Relaxed structures from a DFT study of As on N's site in free-standing monolayer h-BN

They can include metastable forms and reference structures, such as a clean host or a free molecule. Learned potentials proposed many of the starting structures, and made any amorphous part.

A slab (AsB81N80, charge +2), relaxed in r2SCAN+rVV10:
162
Lattice="22.4948 0 0 -11.2474 19.4811 0 0 0 16" pbc="T T F"
B 9.998 -0.001 6.93
B 12.498 -0.001 6.928
N 9.998 1.443 6.92
N 12.498 1.443 6.919
B 8.747 2.164 6.942
B 11.248 2.165 6.907
B 13.749 2.164 6.94
N 8.748 3.607 6.924
N 11.248 3.607 6.893
N 13.748 3.607 6.924
B 9.998 4.328 6.895
B 12.497 4.328 6.895
N 7.498 5.772 6.928
N 9.998 5.772 6.881
N 12.498 5.772 6.882
N 14.998 5.772 6.931
B 8.747 6.493 6.893
B 11.248 6.494 6.873
B 13.749 6.493 6.895
N 6.248 7.936 6.924
N 8.748 7.937 6.881
N 11.248 7.937 6.867
N 13.748 7.937 6.885
N 16.247 7.936 6.931
B -4.997 8.658 6.95
B 4.998 8.658 6.942
B 7.498 8.659 6.895
B 9.999 8.658 6.873
B 12.497 8.658 6.875
B 14.998 8.659 6.902
N -4.998 10.101 6.93
N 4.999 10.101 6.92
N 7.498 10.102 6.892
N 9.998 10.102 6.882
N 12.498 10.102 6.885
N 14.997 10.102 6.901
B -6.248 10.823 6.917
B -3.748 10.823 6.939
B 3.749 10.823 6.93
B 6.249 10.823 6.907
B 8.747 10.823 6.895
B 11.248 10.825 6.895
B 13.748 10.823 6.902
N -6.248 12.267 6.93
N -3.749 12.266 6.932
N -1.249 12.265 6.935
N 1.25 12.265 6.93
N 3.75 12.266 6.921
N 6.249 12.267 6.919
N 8.748 12.267 6.924
N 11.248 12.267 6.931
N 13.747 12.267 6.931
B -7.498 12.989 6.95
B -4.998 12.988 6.94
B -2.5 12.987 6.933
B 0 12.988 6.928
B 2.501 12.987 6.925
B 4.999 12.988 6.928
B 7.499 12.989 6.94
N -2.5 14.431 6.935
N 0 14.431 6.921
N 2.501 14.431 6.927
B -1.249 15.152 6.928
B 1.25 15.152 6.924
B 3.751 15.154 6.948
N -1.25 16.596 6.93
N 1.251 16.596 6.927
B 0 17.318 6.925
B 2.502 17.317 6.948
N 0 18.76 6.922
B 7.496 0.001 7.002
B 15 0.001 6.997
N 7.498 1.443 6.991
N 14.997 1.443 6.989
N 6.249 3.608 7.028
N 16.246 3.608 7.029
B 7.498 4.33 6.955
B 14.998 4.33 6.956
N 5 5.773 7.028
N 17.496 5.773 7.032
B 6.249 6.493 6.955
B 16.247 6.493 6.96
N -3.749 7.937 6.998
N 3.749 7.937 6.991
B -2.498 8.655 7.007
B 0 8.657 7.038
B 2.499 8.655 7.002
N -2.498 10.099 6.963
N 0 10.099 6.978
N 2.499 10.099 6.956
B -1.248 10.821 6.958
B 1.249 10.821 6.954
B 9.999 12.988 6.956
B 12.497 12.988 6.96
N -7.498 14.431 6.999
N -5 14.432 6.963
N 5.001 14.432 6.951
N 7.499 14.431 6.989
N 9.998 14.43 7.029
N 12.498 14.43 7.033
B -6.251 15.154 7.008
B -3.75 15.154 6.958
B 6.251 15.154 6.997
N -3.751 16.596 6.978
N 3.752 16.596 6.97
B -5 17.317 7.038
B -2.501 17.317 6.954
B 5.001 17.317 7.03
N -2.502 18.76 6.956
N 2.502 18.76 6.952
B 6.252 2.165 7.055
B 16.244 2.164 7.054
B 5 4.33 7.094
B 17.495 4.33 7.097
B -3.75 6.496 7.06
B 3.751 6.496 7.055
N -1.248 7.932 7.067
N 1.249 7.932 7.065
B -8.746 15.15 7.061
B 8.747 15.15 7.054
B 11.248 15.151 7.097
N -6.251 16.598 7.068
N 6.252 16.598 7.059
N -5.003 18.761 7.065
N 5.004 18.761 7.059
B 4.996 0 7.173
B 17.499 0 7.169
N 5.005 1.444 7.163
N 17.491 1.444 7.162
N 3.758 3.613 7.245
N 18.738 3.612 7.247
N -2.502 5.777 7.168
N 2.503 5.777 7.163
B -1.247 6.491 7.176
B 1.248 6.491 7.173
N -8.745 16.59 7.168
N 8.746 16.59 7.162
N 11.248 16.586 7.248
B -7.499 17.32 7.176
B 7.5 17.319 7.169
B 3.768 2.169 7.315
B 18.727 2.169 7.315
B 2.513 4.343 7.315
B 19.983 4.343 7.318
N 0.001 5.767 7.284
B 9.992 17.298 7.315
B 12.503 17.298 7.318
N -7.503 18.763 7.284
N 7.503 18.762 7.28
B 0.001 4.339 7.523
B -8.739 19.477 7.523
B 8.739 19.476 7.52
N 2.542 1.453 7.593
N 19.954 1.452 7.591
N -1.278 3.639 7.593
N 1.279 3.639 7.593
N -9.985 18.719 7.593
N 9.985 18.719 7.591
B 21.097 2.249 7.971
B 1.399 2.251 7.973
B 11.247 19.31 7.971
As 0 1.443 9.133

A slab (AsB81N80, charge +2, net moment 2 μB), relaxed in r2SCAN+rVV10:
162
Lattice="22.4948 0 0 -11.2474 19.4811 0 0 0 16" pbc="T T F"
B 9.997 0 6.935
B 12.498 0 6.928
N 9.998 1.443 6.924
N 12.497 1.443 6.921
B 8.748 2.164 6.943
B 11.248 2.164 6.912
B 13.747 2.164 6.943
N 8.748 3.607 6.926
N 11.248 3.607 6.901
N 13.748 3.607 6.933
B 9.998 4.329 6.902
B 12.498 4.329 6.908
N 7.499 5.772 6.928
N 9.998 5.772 6.891
N 12.498 5.772 6.9
B 8.748 6.494 6.899
B 11.248 6.494 6.889
B 13.748 6.493 6.918
N 6.249 7.937 6.923
N 8.748 7.937 6.89
N 11.248 7.937 6.888
N 13.748 7.937 6.913
B 4.999 8.658 6.94
B 7.499 8.659 6.9
B 9.998 8.659 6.888
B 12.498 8.659 6.901
B 14.998 8.659 6.933
N 4.999 10.101 6.92
N 7.499 10.102 6.898
N 9.998 10.102 6.898
N 12.498 10.102 6.912
N 14.998 10.102 6.934
B 3.749 10.822 6.931
B 6.249 10.823 6.909
B 8.748 10.823 6.905
B 11.248 10.824 6.917
B 13.748 10.823 6.933
N 1.25 12.265 6.939
N 3.749 12.265 6.923
N 6.249 12.266 6.918
N 8.749 12.267 6.93
B 0 12.987 6.941
B 2.499 12.987 6.928
B 4.999 12.988 6.926
B 7.498 12.988 6.94
N 0 14.43 6.933
N 2.5 14.43 6.928
N 5 14.432 6.945
B -1.25 15.152 6.943
B 1.25 15.152 6.929
B 3.75 15.153 6.943
N -1.251 16.595 6.941
N 1.25 16.595 6.929
B 0 17.316 6.93
B 2.501 17.316 6.944
N 0 18.759 6.926
N 2.501 18.76 6.947
B 7.496 0 7.005
B 14.998 0 6.988
N 7.499 1.443 6.991
N 14.996 1.443 6.984
B 6.252 2.166 7.049
B 16.243 2.165 7.048
N 6.251 3.608 7.021
N 16.246 3.608 7.033
B 7.499 4.329 6.953
B 14.997 4.329 6.968
N 5.001 5.773 7.02
N 14.998 5.772 6.952
B 3.752 6.496 7.047
B 6.249 6.494 6.952
B 16.247 6.494 6.984
N -3.748 7.937 7.024
N 3.75 7.937 6.988
N 16.247 7.937 6.961
B -4.998 8.658 6.979
B -2.498 8.656 7.03
B 0.001 8.656 7.048
B 2.499 8.656 7.002
N -4.998 10.101 6.962
N -2.498 10.099 6.988
N 0 10.099 6.991
N 2.499 10.099 6.959
B -6.248 10.823 6.951
B -3.748 10.822 6.969
B -1.249 10.821 6.977
B 1.249 10.821 6.962
N -6.248 12.266 6.963
N -3.749 12.266 6.961
N -1.25 12.265 6.954
N 11.248 12.267 6.951
N 13.747 12.267 6.96
B -7.498 12.988 6.98
B -4.999 12.988 6.969
B -2.499 12.987 6.956
B 9.998 12.988 6.966
B 12.498 12.988 6.983
N -7.498 14.431 7.025
N -5 14.432 6.989
N -2.5 14.431 6.955
N 7.498 14.43 6.982
N 9.998 14.43 7.031
B 8.747 15.149 7.046
B -6.25 15.154 7.031
B -3.75 15.153 6.979
B 6.25 15.153 6.986
N -3.751 16.596 6.994
N 3.751 16.596 6.961
N 6.251 16.597 7.039
B -2.501 17.317 6.965
B 5 17.317 7.014
N -2.501 18.76 6.962
N 5.002 18.76 7.04
B 17.496 -0.001 7.144
N 17.489 1.443 7.145
B 5.003 4.331 7.084
B 17.494 4.33 7.102
N 17.496 5.773 7.05
B -3.75 6.496 7.08
N -1.248 7.932 7.081
N 1.249 7.933 7.066
N 12.498 14.43 7.05
B -8.747 15.15 7.081
B 11.247 15.149 7.101
N -6.251 16.599 7.083
N 8.745 16.589 7.144
B -5 17.318 7.05
B 7.498 17.316 7.143
N -5.002 18.761 7.069
B 4.998 0.001 7.171
N 5.006 1.444 7.154
N 3.76 3.614 7.231
N 18.739 3.611 7.244
N -2.502 5.776 7.182
N 2.504 5.777 7.153
B -1.247 6.491 7.183
B 1.251 6.492 7.168
N -8.746 16.591 7.182
N 11.247 16.587 7.244
B -7.499 17.319 7.184
N 7.5 18.76 7.244
B 3.77 2.171 7.301
B 18.724 2.167 7.293
B 2.516 4.344 7.3
B 19.984 4.343 7.316
N 0.002 5.766 7.279
B 9.989 17.296 7.293
B 12.503 17.299 7.317
N -7.502 18.764 7.281
B 2.51 0 7.506
N 19.956 1.447 7.541
B 0.006 4.338 7.504
N 9.982 18.723 7.542
B 8.735 19.473 7.471
N 2.543 1.455 7.576
N -1.271 3.632 7.565
N 1.282 3.639 7.575
N -9.987 18.728 7.567
B 21.097 2.239 7.912
B 11.237 19.315 7.914
B 1.401 2.252 7.952
As -0.004 1.441 9.112

A slab (AsB81N80, charge +1, net moment 1 μB), relaxed in r2SCAN+rVV10:
162
Lattice="22.4948 0 0 -11.2474 19.4811 0 0 0 16" pbc="T T F"
B 9.998 -0.001 6.919
B 12.498 -0.001 6.914
N 9.997 1.443 6.91
N 12.498 1.443 6.907
B 8.747 2.164 6.933
B 11.248 2.165 6.9
B 13.749 2.164 6.929
N 8.747 3.607 6.92
N 11.248 3.607 6.892
N 13.748 3.607 6.92
B 9.999 4.328 6.898
B 12.497 4.328 6.899
N 7.498 5.772 6.929
N 9.998 5.772 6.891
N 12.498 5.772 6.895
N 14.997 5.772 6.939
B 8.747 6.493 6.902
B 11.248 6.495 6.889
B 13.748 6.493 6.911
N 6.248 7.936 6.926
N 8.748 7.937 6.895
N 11.248 7.937 6.89
N 13.747 7.937 6.908
N 16.247 7.937 6.946
B 4.998 8.658 6.941
B 7.498 8.659 6.904
B 9.999 8.658 6.892
B 12.497 8.658 6.9
B 14.997 8.659 6.924
N -4.998 10.101 6.948
N 4.999 10.101 6.921
N 7.498 10.101 6.901
N 9.998 10.102 6.9
N 12.498 10.102 6.91
N 14.997 10.102 6.926
B -6.249 10.822 6.939
B 3.749 10.823 6.929
B 6.249 10.823 6.91
B 8.747 10.823 6.907
B 11.248 10.824 6.915
B 13.748 10.823 6.925
N -6.248 12.266 6.948
N -3.749 12.266 6.947
N -1.249 12.265 6.943
N 1.25 12.265 6.932
N 3.75 12.266 6.919
N 6.249 12.266 6.917
N 8.748 12.266 6.928
N 11.248 12.266 6.943
N 13.747 12.266 6.948
B -2.5 12.987 6.943
B 0 12.988 6.932
B 2.501 12.987 6.923
B 4.999 12.988 6.923
B 7.499 12.989 6.938
N -2.5 14.431 6.94
N 0 14.431 6.922
N 2.501 14.431 6.921
N 5.001 14.432 6.941
B -1.249 15.152 6.929
B 1.25 15.152 6.919
B 3.751 15.154 6.937
N -1.25 16.596 6.926
N 1.251 16.596 6.917
B -2.501 17.316 6.948
B 0 17.318 6.916
B 2.502 17.317 6.934
N -2.502 18.76 6.946
N 0 18.76 6.91
N 2.502 18.76 6.934
B 7.496 0.001 6.989
B 15 0.001 6.977
N 7.498 1.443 6.978
N 14.997 1.443 6.971
B 6.252 2.164 7.04
B 16.244 2.164 7.035
N 6.249 3.608 7.016
N 16.246 3.608 7.017
B 7.498 4.33 6.95
B 14.997 4.33 6.954
N 4.999 5.772 7.018
N 17.496 5.773 7.029
B 3.751 6.496 7.044
B 6.249 6.493 6.953
B 16.246 6.493 6.967
N -3.749 7.937 7.003
N 3.749 7.937 6.986
B -4.997 8.658 6.963
B -2.499 8.656 7.011
B 0 8.657 7.035
B 2.499 8.655 6.997
N -2.498 10.099 6.972
N 0 10.099 6.981
N 2.499 10.099 6.955
B -3.748 10.823 6.954
B -1.248 10.821 6.965
B 1.249 10.821 6.955
B -7.498 12.989 6.964
B -4.998 12.988 6.953
B 9.999 12.987 6.96
B 12.497 12.987 6.97
N -7.498 14.43 7.003
N -5 14.432 6.97
N 7.499 14.431 6.978
N 9.998 14.43 7.022
N 12.498 14.43 7.031
B 8.747 15.15 7.041
B -6.251 15.154 7.009
B -3.75 15.154 6.962
B 6.252 15.154 6.983
N -3.751 16.596 6.975
N 3.752 16.597 6.954
N 6.252 16.599 7.038
B -5 17.317 7.03
B 5.001 17.317 7.01
N 5.004 18.761 7.035
B 17.5 0 7.144
N 5.004 1.444 7.143
N 17.491 1.444 7.137
B 5 4.33 7.079
B 17.495 4.33 7.084
N 2.503 5.776 7.147
B -3.75 6.497 7.056
N -1.248 7.933 7.063
N 1.249 7.932 7.057
B -8.746 15.149 7.057
B 11.248 15.151 7.087
N -6.251 16.598 7.061
N 8.746 16.59 7.14
B 7.5 17.32 7.146
N -5.003 18.761 7.051
B 4.996 0 7.155
N 3.757 3.612 7.224
N 18.738 3.612 7.226
N -2.502 5.777 7.153
B -1.248 6.491 7.163
B 1.248 6.491 7.159
N -8.745 16.59 7.153
N 11.248 16.586 7.228
B -7.499 17.319 7.162
B 3.767 2.168 7.292
B 18.728 2.168 7.289
B 2.512 4.342 7.293
B 19.983 4.343 7.296
N 0 5.766 7.266
B 9.992 17.299 7.291
B 12.503 17.299 7.297
N -7.503 18.763 7.265
N 7.504 18.763 7.254
B 0 4.338 7.498
B -8.739 19.477 7.498
B 8.739 19.476 7.492
N 2.54 1.452 7.566
N 19.955 1.452 7.563
N -1.278 3.637 7.566
N 1.278 3.638 7.566
N -9.986 18.72 7.567
N 9.985 18.72 7.563
B 1.397 2.249 7.945
B 21.098 2.249 7.944
B 11.247 19.311 7.944
As -0.001 1.443 9.111

A slab (AsB81N80), relaxed in r2SCAN+rVV10:
162
Lattice="22.4948 0 0 -11.2474 19.4811 0 0 0 16" pbc="T T F"
B 9.997 0 6.94
B 12.498 0 6.94
N 9.998 1.443 6.932
N 12.498 1.443 6.932
B 8.748 2.164 6.949
B 11.248 2.164 6.924
B 13.747 2.164 6.949
N 8.748 3.607 6.935
N 11.248 3.607 6.913
N 13.748 3.607 6.935
B 9.998 4.329 6.915
B 12.498 4.329 6.915
N 7.498 5.772 6.94
N 9.998 5.772 6.905
N 12.498 5.772 6.905
N 14.997 5.772 6.94
B 8.748 6.493 6.914
B 11.248 6.493 6.899
B 13.747 6.493 6.914
N 6.248 7.936 6.935
N 8.748 7.937 6.905
N 11.248 7.937 6.895
N 13.747 7.937 6.905
N 16.247 7.936 6.935
B -4.998 8.658 6.949
B 4.999 8.658 6.949
B 7.498 8.658 6.915
B 9.998 8.658 6.899
B 12.498 8.658 6.899
B 14.997 8.658 6.915
N -4.998 10.101 6.932
N 4.999 10.101 6.932
N 7.498 10.101 6.912
N 9.998 10.102 6.905
N 12.497 10.102 6.905
N 14.997 10.101 6.912
B -6.248 10.823 6.923
B -3.748 10.822 6.94
B 3.749 10.822 6.94
B 6.248 10.823 6.923
B 8.748 10.823 6.915
B 11.248 10.823 6.914
B 13.747 10.823 6.915
N -6.248 12.266 6.932
N -3.749 12.266 6.935
N -1.249 12.265 6.941
N 1.25 12.265 6.941
N 3.749 12.266 6.935
N 6.249 12.266 6.932
N 8.748 12.266 6.935
N 11.248 12.266 6.94
N 13.747 12.266 6.935
B -7.498 12.988 6.948
B -4.999 12.988 6.94
B -2.499 12.987 6.938
B 0 12.987 6.938
B 2.5 12.987 6.938
B 4.999 12.988 6.94
B 7.498 12.988 6.948
N -2.5 14.431 6.941
N 0 14.43 6.934
N 2.5 14.431 6.941
B -1.25 15.152 6.938
B 1.25 15.152 6.938
N -1.25 16.595 6.941
N 1.251 16.595 6.941
B 0 17.317 6.938
N 0 18.76 6.935
B 7.496 0 6.997
B 15 0 6.997
N 7.498 1.443 6.988
N 14.997 1.443 6.987
B 6.251 2.165 7.044
B 16.244 2.165 7.044
N 6.249 3.608 7.02
N 16.246 3.608 7.02
B 7.498 4.329 6.961
B 14.997 4.329 6.961
N 4.999 5.772 7.02
N 17.496 5.772 7.02
B -3.75 6.495 7.044
B 3.751 6.495 7.045
B 6.248 6.493 6.961
B 16.247 6.493 6.961
N -3.749 7.937 6.988
N 3.749 7.937 6.988
B -2.498 8.656 6.997
B 0 8.656 7.028
B 2.498 8.656 6.998
N -2.498 10.099 6.96
N 0 10.099 6.976
N 2.499 10.099 6.96
B -1.249 10.821 6.958
B 1.25 10.821 6.959
B 9.998 12.988 6.96
B 12.497 12.988 6.961
N -7.498 14.431 6.987
N -5 14.432 6.959
N 5.001 14.432 6.959
N 7.499 14.431 6.987
N 9.998 14.43 7.019
N 12.497 14.43 7.019
B -8.747 15.15 7.044
B 8.748 15.15 7.043
B -6.25 15.154 6.997
B -3.75 15.153 6.958
B 3.75 15.153 6.958
B 6.25 15.154 6.997
N -3.751 16.596 6.976
N 3.752 16.596 6.976
B -5.001 17.318 7.028
B -2.501 17.317 6.958
B 2.501 17.317 6.958
B 5.001 17.318 7.027
N -2.501 18.76 6.959
N 2.502 18.76 6.959
N 5.004 1.444 7.143
N 17.491 1.444 7.143
B 5.001 4.33 7.081
B 17.494 4.33 7.081
N -2.502 5.776 7.144
N 2.503 5.776 7.144
N -1.248 7.932 7.052
N 1.249 7.932 7.052
B 11.248 15.15 7.08
N -8.746 16.59 7.143
N -6.252 16.598 7.051
N 6.252 16.598 7.051
N 8.746 16.59 7.142
N -5.003 18.761 7.051
N 5.004 18.761 7.051
B 4.997 0.001 7.153
B 17.499 0.001 7.153
N 3.757 3.612 7.224
N 18.738 3.612 7.224
B -1.249 6.491 7.154
B 1.249 6.491 7.154
N 11.248 16.586 7.223
B -7.5 17.318 7.153
B 7.5 17.318 7.153
B 3.768 2.167 7.292
B 18.728 2.167 7.292
B 2.511 4.343 7.292
B 19.984 4.343 7.292
N 0 5.766 7.261
B 9.991 17.299 7.291
B 12.504 17.299 7.291
N -7.503 18.762 7.26
N 7.504 18.762 7.26
B 0 4.338 7.495
B -8.74 19.477 7.495
B 8.741 19.477 7.494
N 2.54 1.452 7.563
N 19.955 1.452 7.563
N -1.277 3.638 7.563
N 1.278 3.638 7.563
N -9.985 18.72 7.563
N 9.986 18.72 7.562
B 1.399 2.251 7.938
B 21.096 2.251 7.939
B 11.248 19.308 7.938
As 0 1.443 9.105

A slab (AsB81N80), relaxed in HSE06:
162
Lattice="22.4557 0 0 -11.2278 19.4472 0 0 0 16" pbc="T T F"
N 11.228 7.923 6.84
B 9.98 8.643 6.849
B 12.476 8.643 6.849
B 9.979 0 6.933
B 12.477 0 6.934
N 9.98 1.44 6.919
N 12.476 1.44 6.921
B 8.732 2.16 6.943
B 11.228 2.16 6.904
B 13.724 2.16 6.945
N 8.732 3.601 6.919
N 11.228 3.601 6.883
N 13.724 3.601 6.921
B 9.98 4.321 6.884
B 12.476 4.321 6.885
N 7.484 5.762 6.922
N 9.98 5.762 6.862
N 12.476 5.762 6.862
N 14.972 5.762 6.923
B 8.732 6.482 6.877
B 11.228 6.482 6.851
B 13.724 6.482 6.877
N 6.237 7.922 6.917
N 8.732 7.923 6.86
N 13.724 7.923 6.86
N 16.219 7.922 6.916
B -4.989 8.643 6.938
B 4.989 8.643 6.94
B 7.484 8.643 6.881
B 14.971 8.643 6.88
N -4.989 10.083 6.913
N 4.99 10.083 6.915
N 7.485 10.084 6.879
N 9.98 10.085 6.859
N 12.476 10.085 6.858
N 14.971 10.084 6.876
B -6.237 10.804 6.897
B -3.742 10.803 6.926
B 3.742 10.803 6.929
B 6.237 10.804 6.9
B 8.733 10.805 6.881
B 11.228 10.805 6.875
B 13.723 10.805 6.879
N -6.238 12.245 6.912
N -3.743 12.244 6.918
N -1.247 12.243 6.926
N 1.248 12.243 6.928
N 3.743 12.244 6.921
N 6.238 12.245 6.916
N 8.733 12.246 6.916
N 11.228 12.246 6.919
N 13.723 12.246 6.914
B -7.485 12.966 6.937
B -4.99 12.966 6.926
B -2.495 12.965 6.922
B 0 12.964 6.923
B 2.495 12.965 6.925
B 4.991 12.966 6.931
B 7.485 12.966 6.941
N -2.496 14.406 6.927
N 0 14.405 6.918
N 2.496 14.406 6.93
B -1.248 15.126 6.924
B 1.248 15.126 6.926
N -1.248 16.567 6.93
N 1.249 16.567 6.932
B 0 17.286 6.928
N 0 18.727 6.925
B 7.482 0 7.012
B 14.974 0 7.016
N 7.485 1.44 7
N 14.971 1.44 7.004
N 6.238 3.602 7.038
N 16.218 3.602 7.041
B 7.484 4.321 6.955
B 14.971 4.321 6.957
N 4.991 5.762 7.037
N 17.465 5.762 7.038
B 6.237 6.482 6.954
B 16.219 6.482 6.954
N -3.742 7.922 6.996
N 3.742 7.923 6.997
B -2.493 8.64 7.008
B 0 8.641 7.046
B 2.494 8.64 7.009
N -2.494 10.081 6.955
N 0 10.081 6.979
N 2.494 10.081 6.957
B -1.247 10.802 6.953
B 1.247 10.802 6.954
B 9.98 12.966 6.953
B 12.475 12.966 6.951
N -7.485 14.406 6.996
N -4.992 14.407 6.956
N 4.992 14.407 6.961
N 7.485 14.406 7
N 9.98 14.405 7.037
N 12.475 14.405 7.035
B -6.239 15.128 7.008
B -3.744 15.127 6.954
B 3.744 15.127 6.959
B 6.239 15.128 7.013
N -3.745 16.568 6.981
N 3.745 16.568 6.986
B -4.992 17.288 7.048
B -2.497 17.287 6.957
B 2.497 17.287 6.96
N -2.498 18.727 6.961
N 2.498 18.727 6.964
B 6.24 2.161 7.07
B 16.216 2.161 7.073
B 4.992 4.323 7.109
B 17.463 4.323 7.111
B -3.744 6.484 7.068
B 3.744 6.484 7.067
N -1.246 7.918 7.077
N 1.246 7.918 7.077
B -8.732 15.124 7.066
B 8.732 15.124 7.07
B 11.228 15.123 7.108
N -6.241 16.569 7.078
N 6.241 16.569 7.083
B 4.992 17.288 7.053
N -4.994 18.728 7.08
N 4.995 18.728 7.085
B 4.989 0 7.195
B 17.467 0 7.2
N 4.997 1.441 7.186
N 17.459 1.441 7.191
N -2.499 5.767 7.185
N 2.499 5.767 7.184
B -1.247 6.481 7.193
B 1.247 6.481 7.193
N -8.73 16.56 7.184
N 8.73 16.56 7.188
B -7.486 17.288 7.194
B 7.487 17.288 7.198
B 3.763 2.164 7.342
B 18.693 2.164 7.346
N 3.752 3.606 7.27
N 18.704 3.607 7.272
B 2.508 4.337 7.341
B 19.948 4.337 7.343
N 0 5.757 7.309
N 11.228 16.556 7.27
B 9.973 17.267 7.343
B 12.483 17.267 7.342
N -7.489 18.729 7.31
N 7.49 18.729 7.315
N 2.539 1.45 7.62
N 19.917 1.45 7.624
N -1.277 3.634 7.622
N 1.278 3.634 7.62
B 0 4.332 7.55
N -9.966 18.684 7.621
N 9.967 18.684 7.623
B -8.724 19.442 7.55
B 8.724 19.442 7.554
B 1.401 2.249 7.995
B 21.056 2.249 7.997
B 11.228 19.271 7.996
As 0.001 1.441 9.16

A slab (AsB81N80, charge -1, net moment 1 μB), relaxed in r2SCAN+rVV10:
162
Lattice="22.4948 0 0 -11.2474 19.4811 0 0 0 16" pbc="T T F"
B 0 12.987 6.848
N 0 14.43 6.843
B 7.494 -0.001 6.949
B 9.996 -0.001 6.891
B 12.499 -0.001 6.892
N 9.997 1.442 6.9
N 12.498 1.442 6.9
B 8.744 2.162 6.925
B 11.248 2.163 6.898
B 13.752 2.162 6.926
N 8.746 3.606 6.923
N 11.248 3.607 6.898
N 13.749 3.606 6.924
B 9.996 4.327 6.904
B 12.5 4.327 6.905
N 7.496 5.771 6.933
N 9.997 5.771 6.896
N 12.498 5.771 6.897
N 14.999 5.771 6.934
B 6.242 6.489 6.948
B 8.744 6.492 6.904
B 11.248 6.492 6.89
B 13.751 6.492 6.905
B 16.254 6.489 6.949
N -3.747 7.935 6.948
N 3.747 7.935 6.947
N 6.247 7.935 6.913
N 8.747 7.936 6.89
N 11.248 7.937 6.883
N 13.748 7.936 6.891
N 16.249 7.935 6.914
B -4.994 8.655 6.914
B -2.496 8.655 6.939
B 2.496 8.654 6.939
B 4.995 8.655 6.913
B 7.495 8.657 6.894
B 9.997 8.659 6.885
B 12.498 8.659 6.885
B 15 8.657 6.894
N -4.997 10.101 6.885
N -2.498 10.101 6.891
N 0 10.102 6.897
N 2.499 10.101 6.89
N 4.998 10.101 6.884
N 7.498 10.102 6.884
N 9.998 10.103 6.887
N 12.498 10.103 6.887
N 14.998 10.102 6.884
B -6.247 10.824 6.882
B -3.747 10.822 6.877
B -1.249 10.821 6.879
B 1.249 10.821 6.879
B 3.748 10.822 6.877
B 6.247 10.824 6.882
B 8.747 10.826 6.891
B 11.248 10.827 6.897
B 13.748 10.826 6.891
N -6.248 12.267 6.883
N -3.749 12.266 6.862
N -1.249 12.266 6.853
N 1.25 12.266 6.853
N 3.749 12.266 6.863
N 6.249 12.267 6.884
N 8.748 12.268 6.909
N 11.248 12.269 6.924
N 13.747 12.268 6.909
B -7.498 12.993 6.911
B -4.999 12.989 6.877
B -2.499 12.987 6.855
B 2.5 12.987 6.856
B 4.999 12.989 6.878
B 7.499 12.993 6.911
B 9.998 12.996 6.942
B 12.497 12.996 6.942
N -7.498 14.433 6.945
N -4.998 14.431 6.892
N -2.499 14.43 6.855
N 2.499 14.43 6.856
N 4.999 14.431 6.893
N 7.499 14.433 6.946
B -6.25 15.157 6.94
B -3.75 15.153 6.882
B -1.25 15.152 6.852
B 1.25 15.152 6.852
B 3.75 15.153 6.883
B 6.25 15.157 6.941
N -3.748 16.595 6.903
N -1.249 16.595 6.861
N 1.25 16.595 6.861
N 3.749 16.595 6.904
B -2.501 17.317 6.888
B 0 17.316 6.865
B 2.501 17.317 6.889
N -2.5 18.759 6.902
N 0 18.759 6.876
N 2.5 18.759 6.903
B 15.002 -0.001 6.95
N 7.496 1.442 6.958
N 14.999 1.442 6.959
B 6.24 2.16 7.019
B 16.256 2.16 7.019
N 6.246 3.606 7.009
N 16.25 3.606 7.01
B 7.491 4.325 6.953
B 15.004 4.325 6.954
N 4.996 5.77 7.005
N 17.5 5.77 7.005
B -3.741 6.488 7.013
B 3.741 6.488 7.012
N -1.248 7.937 6.985
N 1.249 7.937 6.985
B 0 8.655 6.956
N 9.998 14.434 6.999
N 12.497 14.434 6.999
B -8.749 15.162 7.009
B 8.749 15.162 7.01
N -6.247 16.596 6.987
N 6.248 16.596 6.988
B -5.001 17.318 6.961
B 5.001 17.318 6.963
N -4.999 18.758 6.992
N 4.999 18.758 6.993
N 4.998 1.44 7.098
N 17.497 1.44 7.098
B 4.987 4.322 7.064
B 17.508 4.322 7.065
N -2.496 5.773 7.094
N 2.497 5.773 7.094
B -1.244 6.489 7.087
B 1.245 6.489 7.087
B 11.248 15.165 7.057
N -8.746 16.597 7.092
N 8.746 16.597 7.093
B -7.499 17.323 7.088
B 7.5 17.323 7.089
B -6.254 19.479 7.092
B 6.255 19.479 7.092
B 3.74 2.156 7.235
B 18.755 2.156 7.235
N 3.749 3.607 7.186
N 18.746 3.607 7.187
B -2.487 4.325 7.233
B 2.488 4.325 7.233
N 0 5.776 7.18
N 11.248 16.595 7.182
B -9.995 17.328 7.231
B 9.995 17.328 7.231
N -7.495 18.758 7.182
N 7.495 18.758 7.183
B 2.501 -0.001 7.387
B 19.994 -0.001 7.387
N 2.517 1.441 7.449
N 19.978 1.441 7.449
N -1.257 3.624 7.449
N 1.257 3.624 7.449
B 0 4.331 7.387
N -9.987 18.745 7.448
N 9.988 18.745 7.448
B 1.313 2.201 7.805
B 21.183 2.201 7.805
B 11.248 19.408 7.805
As 0 1.443 9.157
